Relaxed structures: P42/mnm MgF2(110) on Imma Ca3GeO(011)

4 cells of MgF2(110) on 2 of Ca3GeO(011), with [1-10] along [100]; the film is strained by +2.4% and −4.9% in the plane and +1.5% along its normal. The learned potential PET-MAD placed the film on the substrate, for up to three pairs of terminations. DFT then relaxed up to 6 Å on each side of the interface, with the rest of the substrate held and the rest of the film rigid, and the same atoms of each slab alone.

The interface (60 Ca, 96 F, 20 Ge, 48 Mg and 20 O atoms), relaxed in r2SCAN+rVV10:
244
Lattice="6.6392 0 0 0 11.5154 0 0 0 60.48" pbc="T T F"
O 0.006 11.458 7.028
Ca 1.613 0.976 7.783
Ca 5.054 0.988 7.801
Ca 1.678 6.717 8.149
Ca 4.976 6.719 8.139
Ge 0.01 3.837 8.164
Ge 3.327 9.311 8.216
Ca 0.005 9.697 8.158
Ca 3.32 3.828 8.39
O 3.32 1.823 9.361
O 0 7.543 9.406
Ca 3.32 11.263 10.506
Ca 6.638 5.524 10.674
Ge 3.32 5.67 10.781
Ca 1.626 2.587 10.88
Ca 5.012 2.589 10.884
Ca 1.657 8.467 10.894
Ca 4.987 8.468 10.894
Ge 0 11.419 10.858
O 6.638 3.745 12.186
O 3.319 9.52 12.181
Ca 1.66 4.883 13.386
Ca 4.979 4.883 13.386
Ca 1.66 10.64 13.386
Ca 4.979 10.64 13.386
Ge 3.32 1.831 13.497
Ge 0 7.589 13.497
Ca 0 2.002 13.738
Ca 3.32 7.76 13.738
O 3.32 5.681 14.864
O 0 11.439 14.864
Ca 3.32 3.603 15.99
Ca 0 9.36 15.99
Ge 0 3.773 16.231
Ge 3.32 9.531 16.231
Ca 1.66 0.722 16.342
Ca 4.979 0.722 16.342
Ca 1.66 6.48 16.342
Ca 4.979 6.48 16.342
O 3.32 1.855 17.583
O 0 7.613 17.583
Ca 1.66 2.989 18.823
Ca 4.979 2.989 18.823
Ca 1.66 8.746 18.823
Ca 4.979 8.746 18.823
Ge 3.32 5.695 18.935
Ge 0 11.453 18.935
Ca 3.32 0.108 19.175
Ca 0 5.866 19.175
O 0 3.787 20.301
O 3.32 9.545 20.301
Ca 0 1.709 21.427
Ca 3.32 7.467 21.427
Ge 3.32 1.88 21.668
Ge 0 7.638 21.668
Ca 1.66 4.586 21.78
Ca 4.979 4.586 21.78
Ca 1.66 10.344 21.78
Ca 4.979 10.344 21.78
O 3.32 5.719 23.02
O 0 11.477 23.02
Ca 1.66 1.095 24.26
Ca 4.979 1.095 24.26
Ca 1.66 6.853 24.26
Ca 4.979 6.853 24.26
Ge 0 3.801 24.372
Ge 3.32 9.559 24.372
Ca 3.32 3.972 24.613
Ca 0 9.73 24.613
O 3.32 1.894 25.739
O 0 7.651 25.739
Ca 0 5.573 26.865
Ca 3.32 11.331 26.865
Ge 3.32 5.744 27.105
Ge 0 11.502 27.105
Ca 1.66 2.692 27.217
Ca 4.979 2.692 27.217
Ca 1.66 8.45 27.217
Ca 4.979 8.45 27.217
O 3.32 9.582 28.378
O 0 3.796 28.493
Ca 1.666 4.915 29.743
Ge 0.001 7.563 29.691
Ca 1.693 10.7 29.672
Ca 4.963 10.681 29.663
Ca 4.995 4.93 29.768
Ge 3.317 1.945 29.919
Ca 3.309 7.704 29.922
Ca 6.633 2.066 30.086
O 6.636 0.023 31.265
O 3.309 5.723 31.265
Ge 3.324 9.648 31.984
Ca 0.013 9.309 32.099
Ca 3.331 3.745 32.398
Ca 4.896 0.726 32.61
Ca 1.701 0.757 32.635
Ge 6.617 3.728 32.683
Ca 1.649 6.585 32.811
Ca 4.888 6.663 32.838
O 6.619 7.734 33.573
F 3.283 11.445 34.25
F 3.278 2.381 34.307
F 3.277 5.166 34.312
F 3.254 7.644 34.295
Mg 3.283 9.541 34.748
F 1.231 0.88 35.416
F 5.327 0.879 35.423
Mg 6.597 2.406 35.421
F 1.294 9.589 35.411
F 5.268 9.579 35.421
Mg 6.607 8.053 35.487
Mg 6.59 5.131 35.621
F 5.25 6.555 35.629
Mg 3.27 3.777 35.709
F 1.296 6.543 35.66
Mg 3.283 0.93 35.806
F 1.32 3.739 35.827
F 5.225 3.735 35.813
Mg 6.598 10.938 35.808
Mg 3.272 6.64 35.885
F 3.275 8.173 36.949
F 3.275 10.957 36.932
F 3.273 2.348 37.023
F 3.281 5.159 37.048
F 6.59 2.259 37.575
F 6.581 5.202 37.623
F 6.592 8.109 37.55
F 6.593 10.954 37.672
F 1.946 0.876 38.936
F 4.595 0.876 38.936
Mg 6.589 3.741 38.907
F 1.947 6.646 38.923
F 4.594 6.647 38.927
Mg 6.59 6.643 38.918
Mg 3.27 8.102 38.905
Mg 3.271 10.938 38.902
Mg 6.59 0.889 38.971
Mg 3.269 2.317 38.991
F 1.94 3.753 38.97
F 4.6 3.751 38.974
Mg 3.271 5.197 38.999
F 1.93 9.521 38.969
F 4.611 9.521 38.97
Mg 6.59 9.495 38.964
F 6.589 2.314 40.265
F 6.589 5.193 40.265
F 6.589 8.072 40.265
F 6.589 10.95 40.265
F 3.269 2.314 40.929
F 3.269 5.193 40.929
F 3.269 8.072 40.929
F 3.269 10.951 40.929
F 1.277 0.872 42.242
Mg 3.27 0.875 42.243
F 5.263 0.879 42.244
Mg 6.59 2.316 42.242
F 1.277 3.751 42.242
Mg 3.27 3.754 42.243
F 5.263 3.758 42.244
Mg 6.59 5.195 42.242
F 1.277 6.63 42.242
Mg 3.27 6.633 42.243
F 5.263 6.636 42.244
Mg 6.59 8.073 42.242
F 1.277 9.509 42.242
Mg 3.27 9.512 42.243
F 5.263 9.515 42.244
Mg 6.59 10.952 42.242
F 3.269 2.314 43.556
F 3.269 5.193 43.556
F 3.269 8.072 43.556
F 3.269 10.95 43.556
F 6.589 2.314 44.22
F 6.589 5.193 44.22
F 6.589 8.072 44.22
F 6.589 10.951 44.22
F 1.944 0.879 45.535
F 4.597 0.872 45.533
Mg 6.589 0.875 45.534
Mg 3.27 2.316 45.534
F 1.944 3.758 45.535
F 4.597 3.751 45.533
Mg 6.589 3.754 45.534
Mg 3.27 5.195 45.534
F 1.944 6.636 45.535
F 4.597 6.63 45.533
Mg 6.589 6.633 45.534
Mg 3.27 8.073 45.534
F 1.944 9.515 45.535
F 4.597 9.509 45.533
Mg 6.589 9.512 45.534
Mg 3.27 10.952 45.534
F 6.589 2.314 46.847
F 6.589 5.193 46.847
F 6.589 8.072 46.847
F 6.589 10.95 46.847
F 3.269 2.314 47.511
F 3.269 5.193 47.511
F 3.269 8.072 47.511
F 3.269 10.951 47.511
F 1.283 0.875 48.845
Mg 3.271 0.875 48.795
F 5.26 0.875 48.846
F 1.283 3.754 48.845
Mg 3.271 3.754 48.795
F 5.26 3.753 48.846
F 1.283 6.632 48.845
Mg 3.271 6.633 48.795
F 5.26 6.632 48.846
F 1.283 9.511 48.845
Mg 3.271 9.511 48.795
F 5.26 9.511 48.846
Mg 6.591 2.315 48.878
Mg 6.591 5.194 48.878
Mg 6.591 8.072 48.878
Mg 6.591 10.951 48.878
F 3.267 2.313 50.119
F 3.267 5.192 50.119
F 3.267 8.071 50.119
F 3.267 10.95 50.119
F 6.591 2.315 50.866
F 6.591 5.194 50.866
F 6.591 8.073 50.866
F 6.591 10.952 50.866
Mg 3.271 2.314 52.032
Mg 3.271 5.193 52.032
Mg 3.271 8.072 52.032
Mg 3.271 10.95 52.032
F 2.007 0.873 52.252
F 4.535 0.874 52.254
Mg 6.59 0.877 52.285
F 2.007 3.752 52.252
F 4.535 3.753 52.254
Mg 6.59 3.756 52.285
F 2.007 6.631 52.252
F 4.535 6.632 52.254
Mg 6.59 6.635 52.285
F 2.007 9.51 52.252
F 4.535 9.511 52.254
Mg 6.59 9.514 52.285
F 6.589 2.316 53.483
F 6.589 5.195 53.483
F 6.589 8.074 53.483
F 6.589 10.953 53.483

The strained slab of P42/mnm MgF2(110) alone (96 F and 48 Mg atoms), relaxed in r2SCAN+rVV10:
144
Lattice="6.6392 0 0 0 11.5154 0 0 0 33.6" pbc="T T F"
F 3.26 2.281 7.209
F 3.261 5.159 7.209
F 3.26 8.038 7.209
F 3.26 10.917 7.209
F 1.205 0.841 8.447
Mg 3.261 0.841 8.392
F 5.318 0.841 8.443
F 1.205 3.72 8.446
Mg 3.261 3.72 8.392
F 5.318 3.72 8.444
F 1.205 6.598 8.445
Mg 3.261 6.599 8.392
F 5.318 6.598 8.444
F 1.205 9.477 8.446
Mg 3.261 9.478 8.392
F 5.318 9.477 8.443
Mg 6.581 2.28 8.648
Mg 6.581 5.159 8.648
Mg 6.581 8.038 8.648
Mg 6.581 10.917 8.648
F 3.262 2.28 9.825
F 3.262 5.159 9.825
F 3.262 8.038 9.825
F 3.262 10.917 9.825
F 6.579 2.28 10.567
F 6.579 5.159 10.567
F 6.58 8.038 10.567
F 6.58 10.917 10.567
F 1.929 0.841 11.849
Mg 3.261 2.28 11.808
F 1.929 3.719 11.849
F 4.592 3.72 11.85
Mg 3.26 5.159 11.808
F 1.929 6.598 11.849
F 4.592 6.598 11.85
Mg 3.261 8.038 11.808
F 1.929 9.477 11.849
F 4.592 9.477 11.85
Mg 3.261 10.917 11.808
F 4.592 0.841 11.85
Mg 6.58 0.841 11.889
Mg 6.58 3.72 11.889
Mg 6.58 6.598 11.889
Mg 6.58 9.477 11.889
F 6.58 2.28 13.177
F 6.58 5.159 13.177
F 6.58 8.038 13.177
F 6.58 10.917 13.177
F 3.26 2.281 13.841
F 3.26 5.159 13.841
F 3.26 8.038 13.841
F 3.26 10.917 13.841
F 1.268 0.839 15.154
Mg 3.261 0.841 15.155
F 5.254 0.845 15.156
Mg 6.581 2.282 15.155
F 1.268 3.718 15.154
Mg 3.261 3.72 15.155
F 5.254 3.724 15.156
Mg 6.581 5.161 15.155
F 1.268 6.597 15.154
Mg 3.261 6.599 15.155
F 5.254 6.603 15.156
Mg 6.581 8.04 15.155
F 1.268 9.475 15.154
Mg 3.261 9.478 15.155
F 5.254 9.482 15.156
Mg 6.581 10.919 15.155
F 3.26 2.28 16.469
F 3.26 5.159 16.469
F 3.26 8.038 16.469
F 3.26 10.917 16.469
F 6.58 2.281 17.132
F 6.58 5.159 17.132
F 6.58 8.038 17.132
F 6.58 10.917 17.132
F 1.935 0.845 18.447
F 4.588 0.839 18.446
Mg 6.58 0.841 18.446
Mg 3.261 2.282 18.446
F 1.935 3.724 18.447
F 4.588 3.718 18.446
Mg 6.58 3.72 18.446
Mg 3.261 5.161 18.446
F 1.935 6.603 18.447
F 4.588 6.597 18.446
Mg 6.58 6.599 18.446
Mg 3.261 8.04 18.446
F 1.935 9.482 18.447
F 4.588 9.475 18.446
Mg 6.58 9.478 18.446
Mg 3.261 10.919 18.446
F 6.58 2.28 19.76
F 6.58 5.159 19.76
F 6.58 8.038 19.76
F 6.58 10.917 19.76
F 3.26 2.281 20.423
F 3.26 5.159 20.423
F 3.26 8.038 20.423
F 3.26 10.917 20.423
Mg 3.261 0.841 21.708
Mg 3.261 3.72 21.708
Mg 3.261 6.599 21.708
Mg 3.261 9.478 21.708
F 1.274 0.841 21.758
F 5.251 0.841 21.759
Mg 6.582 2.281 21.791
F 1.274 3.72 21.758
F 5.251 3.72 21.759
Mg 6.582 5.16 21.791
F 1.274 6.599 21.758
F 5.251 6.599 21.759
Mg 6.582 8.039 21.791
F 1.274 9.478 21.758
F 5.251 9.478 21.759
Mg 6.582 10.918 21.791
F 3.258 2.28 23.032
F 3.258 5.159 23.032
F 3.258 8.037 23.032
F 3.258 10.916 23.032
F 6.582 2.282 23.778
F 6.582 5.161 23.778
F 6.582 8.04 23.778
F 6.582 10.918 23.778
Mg 3.262 2.28 24.944
Mg 3.262 5.159 24.944
Mg 3.262 8.038 24.944
Mg 3.262 10.917 24.944
F 1.998 0.84 25.164
F 4.526 0.841 25.166
Mg 6.582 0.843 25.197
F 1.998 3.719 25.164
F 4.526 3.719 25.166
Mg 6.582 3.722 25.197
F 1.998 6.597 25.164
F 4.526 6.598 25.166
Mg 6.582 6.601 25.197
F 1.998 9.476 25.164
F 4.526 9.477 25.166
Mg 6.582 9.48 25.197
F 6.58 2.283 26.395
F 6.58 5.161 26.395
F 6.58 8.04 26.395
F 6.58 10.919 26.395

The interface (60 Ca, 96 F, 20 Ge, 48 Mg and 20 O atoms), relaxed in r2SCAN+rVV10:
244
Lattice="6.6392 0 0 0 11.5154 0 0 0 60.48" pbc="T T F"
O 3.327 9.368 7.028
Ca 3.306 7.368 7.372
Ca 6.63 1.628 7.923
Ge 0.008 7.342 8.095
Ca 1.736 10.147 8.136
Ca 4.948 10.1 8.124
Ge 3.318 1.951 8.172
Ca 4.991 4.557 8.348
Ca 1.644 4.559 8.353
O 0 11.409 9.328
O 3.318 5.643 9.381
Ca 4.942 0.969 10.65
Ca 1.692 6.857 10.619
Ca 4.957 6.854 10.614
Ca 1.686 0.984 10.654
Ge 6.634 3.68 10.779
Ge 3.324 9.52 10.843
Ca 3.321 3.872 11.034
Ca 0.005 9.659 10.991
O 0.001 7.588 12.142
O 3.317 1.81 12.166
Ca 0 5.496 13.251
Ca 3.32 11.254 13.251
Ge 3.32 5.667 13.492
Ge 0 11.425 13.492
Ca 1.66 2.616 13.604
Ca 4.979 2.616 13.604
Ca 1.66 8.374 13.604
Ca 4.979 8.374 13.604
O 0 3.749 14.844
O 3.32 9.507 14.844
Ca 1.66 4.883 16.084
Ca 4.979 4.883 16.084
Ca 1.66 10.64 16.084
Ca 4.979 10.64 16.084
Ge 3.32 1.831 16.196
Ge 0 7.589 16.196
Ca 0 2.002 16.437
Ca 3.32 7.76 16.437
O 3.32 5.681 17.563
O 0 11.439 17.563
Ca 3.32 3.603 18.689
Ca 0 9.36 18.689
Ge 0 3.773 18.929
Ge 3.32 9.531 18.929
Ca 1.66 0.722 19.041
Ca 4.979 0.722 19.041
Ca 1.66 6.48 19.041
Ca 4.979 6.48 19.041
O 3.32 1.855 20.281
O 0 7.613 20.281
Ca 1.66 2.989 21.522
Ca 4.979 2.989 21.522
Ca 1.66 8.746 21.522
Ca 4.979 8.746 21.522
Ge 3.32 5.695 21.633
Ge 0 11.453 21.633
Ca 3.32 0.108 21.874
Ca 0 5.866 21.874
O 0 3.787 23
O 3.32 9.545 23
Ca 0 1.709 24.126
Ca 3.32 7.467 24.126
Ge 3.32 1.88 24.367
Ge 0 7.638 24.367
Ca 1.66 4.586 24.478
Ca 4.979 4.586 24.478
Ca 1.66 10.344 24.478
Ca 4.979 10.344 24.478
O 3.32 5.719 25.719
O 0 11.477 25.719
Ca 1.66 1.095 26.959
Ca 4.979 1.095 26.959
Ca 1.66 6.853 26.959
Ca 4.979 6.853 26.959
Ge 0 3.801 27.071
Ge 3.32 9.559 27.071
Ca 3.32 3.972 27.311
Ca 0 9.73 27.311
O 6.631 7.684 28.356
O 3.299 1.905 28.474
Ge 3.284 5.686 29.749
Ca 6.461 5.657 29.714
Ca 5.027 8.688 29.745
Ca 1.639 2.909 29.827
Ca 1.729 8.414 29.762
Ca 3.184 11.451 29.763
Ge 6.634 11.496 29.925
Ca 4.956 2.713 29.966
O 3.328 9.548 31.232
O 6.617 3.74 31.279
Ge 6.626 7.628 31.955
Ca 3.612 7.405 32.253
Ca 0.263 1.839 32.522
Ca 1.53 10.198 32.493
Ca 4.966 10.556 32.518
Ge 3.334 1.694 32.6
Ca 1.508 5.036 32.589
Ca 4.929 4.493 32.906
O 3.297 5.75 33.593
F 6.573 9.518 34.185
F 6.552 0.453 34.336
F 6.579 5.682 34.296
F 6.537 3.207 34.371
Mg 6.571 7.602 34.688
F 4.564 7.662 35.345
Mg 3.215 0.461 35.372
F 1.919 7.644 35.4
F 1.961 10.446 35.446
F 4.505 10.461 35.412
Mg 3.25 6.101 35.501
Mg 3.201 3.2 35.687
F 1.906 4.633 35.731
F 4.584 4.578 35.652
F 1.847 1.796 35.788
F 4.559 1.797 35.822
Mg 6.51 1.823 35.758
Mg 3.243 9.007 35.821
Mg 6.557 10.488 35.775
Mg 6.577 4.692 35.894
F 6.541 9.01 36.92
F 6.54 0.375 37.031
F 6.527 6.22 36.964
F 6.548 3.214 37.074
F 3.224 0.315 37.588
F 3.26 6.168 37.563
F 3.23 3.248 37.656
F 3.246 9 37.683
Mg 3.234 1.785 38.929
F 1.24 4.699 38.939
Mg 3.236 4.697 38.939
Mg 6.551 6.151 38.916
Mg 6.553 8.987 38.9
F 1.239 10.436 38.946
Mg 6.553 0.361 39.002
F 1.242 1.798 38.983
F 5.225 1.799 38.984
Mg 6.554 3.248 39.02
F 5.229 4.694 38.95
Mg 3.237 7.546 38.981
F 1.257 7.57 38.971
F 5.215 7.573 38.988
F 5.228 10.438 38.953
Mg 3.234 10.456 38.979
F 3.235 0.363 40.28
F 3.235 3.242 40.28
F 3.235 6.121 40.28
F 3.235 9 40.28
F 6.555 0.363 40.943
F 6.555 3.242 40.943
F 6.555 6.121 40.943
F 6.555 9 40.943
Mg 3.236 0.365 42.257
F 1.909 1.807 42.258
F 4.562 1.801 42.257
Mg 6.555 1.803 42.257
Mg 3.236 3.244 42.257
F 1.909 4.686 42.258
F 4.562 4.679 42.257
Mg 6.555 4.682 42.257
Mg 3.236 6.123 42.257
F 1.909 7.564 42.258
F 4.562 7.558 42.257
Mg 6.555 7.561 42.257
Mg 3.236 9.002 42.257
F 1.909 10.443 42.258
F 4.562 10.437 42.257
Mg 6.555 10.44 42.257
F 6.554 0.363 43.571
F 6.554 3.242 43.571
F 6.554 6.121 43.571
F 6.554 9 43.571
F 3.235 0.363 44.235
F 3.235 3.242 44.235
F 3.235 6.121 44.235
F 3.235 9 44.235
Mg 6.556 0.365 45.548
F 1.243 1.801 45.548
Mg 3.236 1.803 45.549
F 5.229 1.807 45.55
Mg 6.556 3.244 45.548
F 1.243 4.679 45.548
Mg 3.236 4.682 45.549
F 5.229 4.686 45.55
Mg 6.556 6.123 45.548
F 1.243 7.558 45.548
Mg 3.236 7.561 45.549
F 5.229 7.564 45.55
Mg 6.556 9.002 45.548
F 1.243 10.437 45.548
Mg 3.236 10.44 45.549
F 5.229 10.443 45.55
F 3.235 0.363 46.862
F 3.235 3.242 46.862
F 3.235 6.121 46.862
F 3.235 9 46.862
F 6.555 0.363 47.526
F 6.555 3.242 47.526
F 6.555 6.121 47.526
F 6.555 9 47.526
Mg 6.556 1.803 48.81
Mg 6.556 4.682 48.81
Mg 6.556 7.561 48.81
Mg 6.556 10.44 48.81
Mg 3.237 0.364 48.893
F 1.906 1.803 48.861
F 4.569 1.803 48.86
Mg 3.237 3.243 48.893
F 1.906 4.682 48.861
F 4.569 4.682 48.86
Mg 3.237 6.122 48.893
F 1.906 7.56 48.861
F 4.569 7.56 48.86
Mg 3.237 9.001 48.893
F 1.906 10.439 48.861
F 4.569 10.439 48.86
F 6.552 0.363 50.134
F 6.552 3.241 50.134
F 6.552 6.12 50.134
F 6.552 8.999 50.134
F 3.238 0.365 50.88
F 3.238 3.244 50.88
F 3.238 6.122 50.88
F 3.238 9.001 50.88
Mg 6.556 0.363 52.046
Mg 6.556 3.242 52.046
Mg 6.556 6.121 52.046
Mg 6.556 9 52.046
F 1.181 1.802 52.269
Mg 3.237 1.805 52.299
F 5.292 1.801 52.266
F 1.181 4.681 52.269
Mg 3.237 4.684 52.299
F 5.292 4.68 52.266
F 1.181 7.56 52.269
Mg 3.237 7.563 52.299
F 5.292 7.559 52.266
F 1.181 10.439 52.269
Mg 3.237 10.442 52.299
F 5.292 10.438 52.266
F 3.236 0.365 53.498
F 3.236 3.244 53.498
F 3.236 6.123 53.498
F 3.236 9.002 53.498

The interface (60 Ca, 96 F, 20 Ge, 48 Mg and 20 O atoms), relaxed in r2SCAN+rVV10:
244
Lattice="6.6392 0 0 0 11.5154 0 0 0 61.44" pbc="T T F"
Ca 4.885 10.438 6.578
O 6.458 11.263 7.719
Ca 1.562 0.927 8.48
Ge 3.476 9.561 8.914
Ge 6.481 3.639 9.034
Ca 4.964 6.75 9.041
Ca 5.096 0.99 9.089
Ca 0.264 9.544 9.107
Ca 2.963 3.948 9.17
O 3.189 1.87 10.169
O 6.563 7.615 10.316
Ca 0.163 5.531 11.315
Ca 3.227 11.318 11.4
Ca 1.839 8.25 11.536
Ca 1.459 2.512 11.643
Ge 6.631 11.391 11.646
Ca 4.831 2.831 11.716
Ge 3.393 5.667 11.662
Ca 5.127 8.522 11.803
O 6.625 3.758 12.992
O 3.321 9.521 12.958
Ca 1.66 4.883 14.188
Ca 4.979 4.883 14.188
Ca 1.66 10.64 14.188
Ca 4.979 10.64 14.188
Ge 3.32 1.831 14.3
Ge 0 7.589 14.3
Ca 0 2.002 14.54
Ca 3.32 7.76 14.54
O 3.32 5.681 15.666
O 0 11.439 15.666
Ca 3.32 3.603 16.792
Ca 0 9.36 16.792
Ge 0 3.773 17.033
Ge 3.32 9.531 17.033
Ca 1.66 0.722 17.144
Ca 4.979 0.722 17.144
Ca 1.66 6.48 17.144
Ca 4.979 6.48 17.144
O 3.32 1.855 18.385
O 0 7.613 18.385
Ca 1.66 2.989 19.625
Ca 4.979 2.989 19.625
Ca 1.66 8.746 19.625
Ca 4.979 8.746 19.625
Ge 3.32 5.695 19.737
Ge 0 11.453 19.737
Ca 3.32 0.108 19.977
Ca 0 5.866 19.977
O 0 3.787 21.104
O 3.32 9.545 21.104
Ca 0 1.709 22.23
Ca 3.32 7.467 22.23
Ge 3.32 1.88 22.47
Ge 0 7.638 22.47
Ca 1.66 4.586 22.582
Ca 4.979 4.586 22.582
Ca 1.66 10.344 22.582
Ca 4.979 10.344 22.582
O 3.32 5.719 23.822
O 0 11.477 23.822
Ca 1.66 1.095 25.063
Ca 4.979 1.095 25.063
Ca 1.66 6.853 25.063
Ca 4.979 6.853 25.063
Ge 0 3.801 25.174
Ge 3.32 9.559 25.174
Ca 3.32 3.972 25.415
Ca 0 9.73 25.415
O 3.32 1.894 26.541
O 0 7.651 26.541
Ca 0 5.573 27.667
Ca 3.32 11.331 27.667
Ge 3.32 5.744 27.907
Ge 0 11.502 27.907
Ca 1.66 2.692 28.019
Ca 4.979 2.692 28.019
Ca 1.66 8.45 28.019
Ca 4.979 8.45 28.019
O 3.309 9.563 29.163
O 6.624 3.818 29.302
Ca 5.05 10.595 30.401
Ca 4.818 4.73 30.514
Ca 1.729 10.853 30.477
Ge 3.345 2.006 30.609
Ge 0.001 7.655 30.585
Ca 1.513 4.986 30.657
Ca 3.23 7.713 30.71
Ca 0.152 2.052 30.998
O 6.495 11.503 31.863
O 3.241 5.731 32.185
Ge 3.31 9.682 32.713
Ca 4.745 0.804 33.141
Ca 5.242 6.588 33.084
Ca 0.362 9.67 33.051
Ca 3.048 3.698 33.353
Ge 6.511 3.933 33.355
Ca 1.757 6.816 33.801
O 6.456 7.873 34.699
Ca 4.545 9.035 34.943
F 3.153 4.646 35.529
F 3.276 1.732 35.552
F 3.087 7.55 35.824
Mg 6.472 4.523 35.971
F 3.077 10.257 36.014
F 1.164 5.982 36.634
F 5.181 6.001 36.704
F 1.166 3.185 36.8
F 5.183 3.212 36.835
Mg 6.509 7.43 36.767
Mg 3.175 3.177 36.871
F 1.121 0.344 36.984
F 5.194 0.32 36.966
Mg 3.145 0.358 36.961
Mg 3.193 5.983 36.981
Mg 6.484 1.838 37.144
F 5.116 8.947 37.149
F 1.075 8.937 37.16
Mg 6.49 10.412 37.248
Mg 2.984 8.925 37.381
F 3.165 1.777 38.283
F 3.163 4.564 38.277
F 3.137 7.348 38.41
F 3.134 10.487 38.472
F 6.497 4.567 39.036
F 6.484 7.458 38.959
F 6.48 1.694 39.057
F 6.475 10.38 39.124
Mg 3.167 1.724 40.326
F 1.847 3.142 40.343
F 4.488 3.144 40.342
Mg 6.487 3.184 40.342
Mg 3.166 4.582 40.312
Mg 6.487 6.003 40.282
F 1.85 8.906 40.31
F 4.477 8.907 40.326
F 1.835 0.294 40.386
F 4.494 0.292 40.38
Mg 6.485 0.292 40.425
F 1.844 6.022 40.367
F 4.49 6.022 40.358
Mg 3.167 7.443 40.4
Mg 6.48 8.868 40.352
Mg 3.166 10.373 40.414
F 6.489 1.712 41.683
F 6.489 4.59 41.683
F 6.489 7.469 41.683
F 6.489 10.348 41.683
F 3.17 1.712 42.346
F 3.17 4.591 42.346
F 3.17 7.47 42.346
F 3.17 10.348 42.346
F 1.177 0.27 43.66
Mg 3.17 0.273 43.66
F 5.163 0.277 43.661
Mg 6.49 1.713 43.66
F 1.177 3.149 43.66
Mg 3.17 3.152 43.66
F 5.163 3.155 43.661
Mg 6.49 4.592 43.66
F 1.177 6.028 43.66
Mg 3.17 6.03 43.66
F 5.163 6.034 43.661
Mg 6.49 7.471 43.66
F 1.177 8.907 43.66
Mg 3.17 8.909 43.66
F 5.163 8.913 43.661
Mg 6.49 10.35 43.66
F 3.169 1.712 44.974
F 3.169 4.59 44.974
F 3.169 7.469 44.974
F 3.169 10.348 44.974
F 6.489 1.712 45.638
F 6.489 4.591 45.638
F 6.489 7.47 45.638
F 6.489 10.348 45.638
F 1.843 0.277 46.952
F 4.497 0.27 46.951
Mg 6.489 0.273 46.951
Mg 3.17 1.713 46.951
F 4.497 3.149 46.951
F 1.843 3.155 46.952
Mg 6.489 3.152 46.951
Mg 3.17 4.592 46.951
F 1.843 6.034 46.952
F 4.497 6.028 46.951
Mg 6.489 6.03 46.951
Mg 3.17 7.471 46.951
F 1.843 8.913 46.952
F 4.497 8.907 46.951
Mg 6.489 8.909 46.951
Mg 3.17 10.35 46.951
F 6.489 1.712 48.265
F 6.489 4.59 48.265
F 6.489 7.469 48.265
F 6.489 10.348 48.265
F 3.17 1.712 48.929
F 3.17 4.591 48.929
F 3.17 7.47 48.929
F 3.17 10.348 48.929
Mg 3.171 0.273 50.213
Mg 3.171 3.151 50.213
Mg 3.171 6.03 50.213
Mg 3.171 8.909 50.213
F 1.183 0.273 50.263
F 5.16 0.272 50.264
Mg 6.491 1.712 50.296
F 1.183 3.151 50.263
F 5.16 3.151 50.264
Mg 6.491 4.591 50.296
F 1.183 6.03 50.263
F 5.16 6.03 50.264
Mg 6.491 7.47 50.296
F 1.183 8.909 50.263
F 5.16 8.909 50.264
Mg 6.491 10.349 50.296
F 3.167 1.711 51.537
F 3.167 4.59 51.537
F 3.167 7.469 51.537
F 3.167 10.348 51.537
F 6.492 1.713 52.283
F 6.492 4.592 52.283
F 6.492 7.471 52.283
F 6.492 10.35 52.283
Mg 3.171 1.711 53.449
Mg 3.171 4.59 53.449
Mg 3.171 7.469 53.449
Mg 3.171 10.348 53.449
F 1.907 0.271 53.669
F 4.435 0.272 53.672
Mg 6.49 0.275 53.702
F 1.907 3.15 53.669
F 4.435 3.151 53.672
Mg 6.49 3.154 53.702
F 1.907 6.029 53.669
F 4.435 6.03 53.672
Mg 6.49 6.032 53.702
F 1.907 8.908 53.669
F 4.435 8.909 53.672
Mg 6.49 8.911 53.702
F 6.489 1.714 54.9
F 6.489 4.593 54.9
F 6.489 7.472 54.9
F 6.489 10.35 54.9
